Relaxed crystal structures

NbMnRu2 (Fm-3m), relaxed in r2SCAN:
{"group": "Fm-3m", "cell": {"a": 6.186}, "sites": [["Ru", "8c", 0.25, 0.25, 0.25], ["Nb", "4a", 0, 0, 0], ["Mn", "4b", 0.5, 0.5, 0.5]]}

NbCo2Be (Fm-3m), relaxed in r2SCAN:
{"group": "Fm-3m", "cell": {"a": 5.751}, "sites": [["Co", "8c", 0.25, 0.25, 0.25], ["Nb", "4a", 0, 0, 0], ["Be", "4b", 0.5, 0.5, 0.5]]}

ScNbCo2 (Fm-3m), relaxed in r2SCAN:
{"group": "Fm-3m", "cell": {"a": 6.208}, "sites": [["Co", "8c", 0.25, 0.25, 0.25], ["Nb", "4a", 0, 0, 0], ["Sc", "4b", 0.5, 0.5, 0.5]]}

NbMnRh2 (Fm-3m), relaxed in r2SCAN:
{"group": "Fm-3m", "cell": {"a": 6.225}, "sites": [["Rh", "8c", 0.25, 0.25, 0.25], ["Nb", "4a", 0, 0, 0], ["Mn", "4b", 0.5, 0.5, 0.5]]}

NbMnNi2 (Fm-3m), relaxed in r2SCAN:
{"group": "Fm-3m", "cell": {"a": 5.987}, "sites": [["Ni", "8c", 0.25, 0.25, 0.25], ["Nb", "4a", 0, 0, 0], ["Mn", "4b", 0.5, 0.5, 0.5]]}

TiNbCo2 (Fm-3m), relaxed in r2SCAN:
{"group": "Fm-3m", "cell": {"a": 6.072}, "sites": [["Co", "8c", 0.25, 0.25, 0.25], ["Nb", "4a", 0, 0, 0], ["Ti", "4b", 0.5, 0.5, 0.5]]}

CoNbTe2 (Pmna), relaxed in r2SCAN:
{"group": "Pmna", "cell": {"a": 7.888, "b": 7.62, "c": 6.338}, "sites": [["Nb", "4e", 0.2919, 0, 0], ["Co", "4h", 0, 0.1097, 0.147], ["Te", "4g", 0.25, 0.3072, 0.25], ["Te", "4h", 0, 0.2138, 0.753]]}
